Relaxed structures: Fm-3m NaBr(110) on I4/mmm KAgO(110)

6 cells of NaBr(110) on 4 of KAgO(110), with [1-1-2] along [1-1-1]; the film is strained by +3.1% and −1.6% in the plane and −0.5% along its normal. The learned potential PET-MAD placed the film on the substrate, for up to three pairs of terminations. DFT then relaxed up to 6 Å on each side of the interface, with the rest of the substrate held and the rest of the film rigid, and the same atoms of each slab alone.

The interface (48 Ag, 54 Br, 48 K, 54 Na and 48 O atoms), relaxed in r2SCAN+rVV10:
252
Lattice="-2.7029 6.9104 0 -18.9204 -6.9104 0 0 0 51.2" pbc="T T F"
K -18.918 -4.627 6.744
K -13.512 -4.627 6.744
K -16.213 -2.284 6.747
K -10.807 -2.284 6.747
K -10.809 2.284 6.744
K -5.403 2.284 6.744
K -8.104 4.626 6.747
K -2.699 4.626 6.747
O -16.215 -4.861 7.028
O -18.917 -2.05 7.025
O -13.511 -2.05 7.025
O -8.105 -2.05 7.025
Ag -18.919 -0.002 7.018
Ag -13.514 -0.002 7.018
Ag -8.108 -0.001 7.018
Ag -2.702 -0.002 7.018
O -13.512 2.049 7.028
O -8.106 2.049 7.028
O -2.7 2.049 7.028
O -5.402 4.86 7.025
Ag -16.215 -4.825 9.075
Ag -18.918 -2.081 9.073
Ag -13.512 -2.081 9.073
Ag -8.106 -2.081 9.073
Ag -13.512 2.085 9.075
Ag -8.107 2.085 9.075
Ag -2.701 2.085 9.075
Ag -5.403 4.83 9.073
O -16.218 -4.864 11.12
O -18.92 -2.047 11.12
O -13.514 -2.047 11.12
O -8.109 -2.047 11.12
Ag -18.92 0 11.141
Ag -13.514 0 11.141
Ag -8.109 0 11.141
Ag -2.703 0 11.141
O -13.514 2.047 11.12
O -8.109 2.047 11.12
O -2.703 2.047 11.12
O -5.406 4.864 11.12
K -18.92 -4.697 11.287
K -13.514 -4.697 11.287
K -16.218 -2.214 11.287
K -10.812 -2.214 11.287
K -10.812 2.214 11.287
K -5.406 2.214 11.287
K -8.109 4.697 11.287
K -2.703 4.697 11.287
K -16.218 -4.697 13.77
K -18.92 -2.214 13.77
K -13.514 -2.214 13.77
K -8.109 -2.214 13.77
K -13.514 2.214 13.77
K -8.109 2.214 13.77
K -2.703 2.214 13.77
K -5.406 4.697 13.77
O -18.92 -4.864 13.937
O -13.514 -4.864 13.937
O -16.217 -2.047 13.937
O -10.812 -2.047 13.937
Ag -16.218 0 13.917
Ag -10.812 0 13.917
Ag -5.406 0 13.917
Ag 0 0 13.917
O -10.812 2.047 13.937
O -5.406 2.047 13.937
O -8.109 4.864 13.937
O -2.703 4.864 13.937
Ag -18.92 -4.843 15.984
Ag -13.514 -4.843 15.984
Ag -16.217 -2.067 15.984
Ag -10.812 -2.067 15.984
Ag -10.812 2.067 15.984
Ag -5.406 2.067 15.984
Ag -8.109 4.843 15.984
Ag -2.703 4.843 15.984
O -18.92 -4.864 18.031
O -13.514 -4.864 18.031
O -16.217 -2.047 18.031
O -10.812 -2.047 18.031
O -10.812 2.047 18.031
O -5.406 2.047 18.031
O -8.109 4.864 18.031
O -2.703 4.864 18.031
Ag -16.218 0 18.051
Ag -10.812 0 18.051
Ag -5.406 0 18.051
Ag 0 0 18.051
K -16.218 -4.697 18.198
K -18.92 -2.214 18.198
K -13.514 -2.214 18.198
K -8.109 -2.214 18.198
K -13.514 2.214 18.198
K -8.109 2.214 18.198
K -2.703 2.214 18.198
K -5.406 4.697 18.198
K -18.918 -4.708 20.677
K -13.543 -4.71 20.686
K -16.235 -2.231 20.698
K -10.812 -2.215 20.668
O -18.937 -2.029 20.749
K -10.828 2.22 20.688
K -5.406 2.217 20.692
K -8.099 4.697 20.686
K -2.716 4.691 20.684
O -13.518 -2.053 20.763
Ag -13.524 -0.003 20.751
Ag -8.107 -0.017 20.841
O -13.531 2.046 20.785
O -8.116 2.029 20.765
O -2.706 2.027 20.813
Ag -18.932 0.017 20.868
Ag -2.704 -0.02 20.888
O -16.22 -4.854 21.025
O -8.102 -2.059 20.972
O -5.405 4.846 20.98
Ag -18.959 -2.146 22.785
Ag -13.536 -2.055 22.8
Ag -13.617 2.044 22.823
Ag -8.167 2.091 22.803
Ag -2.735 2.109 22.862
Ag -8.122 -1.993 23.028
Ag -5.394 4.842 23.042
Ag -16.164 -4.933 23.091
O -18.945 -2.221 24.796
O -13.552 -1.992 24.823
O -8.232 2.14 24.817
Ag -13.612 0.02 24.881
O -13.665 2.038 24.861
O -2.755 2.113 24.891
K -18.971 -4.801 24.991
K -10.891 -2.291 24.971
Ag -18.893 -0.166 24.962
Ag -2.773 0.047 24.967
Ag -8.238 0.11 24.993
K -8.131 4.689 25.021
K -16.291 -2.297 25.095
O -8.162 -1.953 25.126
K -5.455 2.18 25.067
K -10.945 2.286 25.07
O -5.452 4.861 25.133
O -16.174 -5.014 25.199
K -2.656 4.679 25.324
K -13.508 -4.388 25.538
Na -7.584 -1.945 27.368
Na -5.597 4.923 27.405
Na -16.136 -5.261 27.58
Br -5.68 0.251 27.581
Br -1.296 0.255 27.799
Na -14.335 0.469 27.929
Br -11.042 -3.371 27.976
Br -15.137 -2.395 27.994
Br -19.26 -1.247 28.005
Br -9.843 2.167 28.015
Na -19.944 -3.924 28.307
Na -10.554 -0.545 28.297
Br -16.539 1.108 29.727
Na -3.738 0.496 29.791
Na -7.581 1.602 29.751
Br -3.241 3.422 29.825
Br -7.021 4.451 29.843
Na -17.181 -1.758 29.933
Br -17.816 -4.638 29.982
Na -13.169 -2.969 29.97
Br -8.458 -1.215 30.019
Na -21.258 -0.633 29.978
Br -12.571 -0.036 30.082
Na -11.806 2.822 30.057
Na -15.84 -5.253 31.997
Na -19.971 -4.094 32.014
Br -11.168 -3.523 32.048
Br -15.195 -2.364 32.049
Na -6.335 -1.829 31.952
Br -19.244 -1.224 32.033
Br -1.71 -0.046 31.972
Na -14.602 0.524 32.045
Br -5.717 1.051 31.964
Br -9.755 2.228 32.026
Na -5.107 3.962 31.982
Na -10.456 -0.626 32.104
Br -17.904 -4.676 34.09
Na -13.174 -2.949 34.09
Na -17.229 -1.797 34.09
Br -8.444 -1.221 34.09
Na -21.283 -0.645 34.09
Br -12.498 -0.069 34.09
Na -3.714 0.506 34.09
Br -16.553 1.082 34.09
Na -7.768 1.658 34.09
Na -11.823 2.81 34.09
Br -3.038 3.386 34.09
Br -7.093 4.538 34.09
Na -15.877 -5.252 36.16
Na -19.931 -4.101 36.16
Br -11.147 -3.525 36.16
Br -15.201 -2.373 36.16
Na -6.417 -1.797 36.16
Br -19.256 -1.221 36.16
Na -10.471 -0.645 36.16
Br -1.687 -0.069 36.16
Na -14.526 0.507 36.16
Br -5.741 1.082 36.16
Br -9.796 2.234 36.16
Na -5.066 3.962 36.16
Br -17.904 -4.676 38.231
Na -13.174 -2.949 38.231
Na -17.229 -1.797 38.231
Br -8.444 -1.221 38.231
Na -21.283 -0.645 38.231
Br -12.498 -0.069 38.231
Na -3.714 0.506 38.231
Br -16.553 1.082 38.231
Na -7.768 1.658 38.231
Na -11.823 2.81 38.231
Br -3.038 3.386 38.231
Br -7.093 4.538 38.231
Na -15.881 -5.252 40.27
Na -19.935 -4.1 40.27
Br -11.146 -3.525 40.318
Br -15.201 -2.373 40.318
Na -6.421 -1.796 40.27
Br -19.255 -1.221 40.318
Na -10.475 -0.645 40.27
Br -1.686 -0.07 40.318
Na -14.529 0.507 40.27
Br -5.741 1.082 40.318
Br -9.795 2.234 40.318
Na -5.069 3.962 40.27
Br -17.906 -4.675 42.344
Br -8.446 -1.22 42.344
Br -12.5 -0.068 42.344
Br -16.555 1.083 42.344
Br -3.04 3.387 42.344
Br -7.095 4.539 42.344
Na -13.169 -2.947 42.469
Na -17.223 -1.795 42.469
Na -21.277 -0.644 42.469
Na -3.709 0.508 42.469
Na -7.763 1.66 42.469
Na -11.817 2.812 42.469
Na -15.881 -5.248 44.254
Na -19.935 -4.097 44.254
Na -6.421 -1.793 44.254
Na -10.475 -0.642 44.254
Na -14.53 0.51 44.254
Na -5.069 3.966 44.254
Br -11.144 -3.525 44.48
Br -15.199 -2.373 44.48
Br -19.253 -1.222 44.48
Br -1.684 -0.07 44.48
Br -5.739 1.082 44.48
Br -9.793 2.234 44.48

The strained slab of Fm-3m NaBr(110) alone (54 Br and 54 Na atoms), relaxed in r2SCAN+rVV10:
108
Lattice="-2.7029 6.9104 0 -18.9204 -6.9104 0 0 0 30.24" pbc="T T F"
Br -11.151 -3.53 6.803
Br -15.208 -2.38 6.799
Br -19.26 -1.23 6.803
Br -1.693 -0.077 6.803
Br -5.749 1.075 6.805
Br -9.801 2.229 6.807
Na -15.888 -5.261 7.02
Na -19.939 -4.101 7.025
Na -6.427 -1.8 7.028
Na -10.479 -0.641 7.023
Na -14.535 0.506 7.021
Na -5.078 3.947 7.024
Na -13.18 -2.954 8.8
Na -17.229 -1.804 8.806
Na -21.289 -0.651 8.802
Na -3.714 0.5 8.804
Na -7.773 1.653 8.811
Na -11.832 2.806 8.808
Br -17.91 -4.683 8.937
Br -8.453 -1.227 8.939
Br -12.508 -0.077 8.937
Br -16.56 1.079 8.938
Br -3.047 3.379 8.938
Br -7.099 4.533 8.94
Na -15.885 -5.259 11.012
Na -19.938 -4.106 11.012
Br -11.148 -3.53 10.969
Br -15.205 -2.381 10.966
Na -6.423 -1.803 11.014
Br -19.261 -1.228 10.966
Na -10.478 -0.65 11.011
Br -1.69 -0.075 10.97
Na -14.532 0.502 11.013
Br -5.745 1.076 10.969
Br -9.8 2.226 10.968
Na -5.071 3.957 11.013
Br -17.908 -4.682 13.05
Na -13.178 -2.954 13.05
Na -17.233 -1.802 13.05
Br -8.448 -1.226 13.05
Na -21.287 -0.651 13.05
Br -12.503 -0.075 13.05
Na -3.718 0.501 13.05
Br -16.557 1.077 13.05
Na -7.772 1.653 13.05
Na -11.827 2.805 13.05
Br -3.042 3.381 13.05
Br -7.097 4.532 13.05
Na -15.881 -5.257 15.121
Na -19.936 -4.106 15.121
Br -11.151 -3.53 15.121
Br -15.205 -2.378 15.121
Na -6.421 -1.802 15.121
Br -19.26 -1.226 15.121
Na -10.475 -0.65 15.121
Br -1.691 -0.075 15.121
Na -14.53 0.501 15.121
Br -5.745 1.077 15.121
Br -9.8 2.229 15.121
Na -5.07 3.956 15.121
Br -17.908 -4.682 17.192
Na -13.178 -2.954 17.192
Na -17.233 -1.802 17.192
Br -8.448 -1.226 17.192
Na -21.287 -0.651 17.192
Br -12.503 -0.075 17.192
Na -3.718 0.501 17.192
Br -16.557 1.077 17.192
Na -7.772 1.653 17.192
Na -11.827 2.805 17.192
Br -3.042 3.381 17.192
Br -7.097 4.532 17.192
Na -15.885 -5.257 19.231
Na -19.939 -4.105 19.231
Na -6.425 -1.802 19.231
Na -10.479 -0.65 19.231
Na -14.534 0.502 19.231
Na -5.073 3.957 19.231
Br -11.151 -3.53 19.279
Br -15.205 -2.378 19.279
Br -19.259 -1.227 19.279
Br -1.69 -0.075 19.279
Br -5.745 1.077 19.279
Br -9.799 2.228 19.279
Br -17.91 -4.681 21.304
Br -8.45 -1.225 21.304
Br -12.504 -0.074 21.304
Br -16.559 1.078 21.304
Br -3.044 3.382 21.304
Br -7.099 4.533 21.304
Na -13.173 -2.952 21.429
Na -17.227 -1.8 21.429
Na -21.282 -0.649 21.429
Na -3.713 0.503 21.429
Na -7.767 1.655 21.429
Na -11.821 2.807 21.429
Na -15.885 -5.254 23.214
Na -19.939 -4.102 23.214
Na -6.425 -1.798 23.214
Na -10.479 -0.647 23.214
Na -14.534 0.505 23.214
Na -5.074 3.96 23.214
Br -11.148 -3.53 23.441
Br -15.203 -2.379 23.441
Br -19.257 -1.227 23.441
Br -1.688 -0.075 23.441
Br -5.743 1.077 23.441
Br -9.797 2.228 23.441
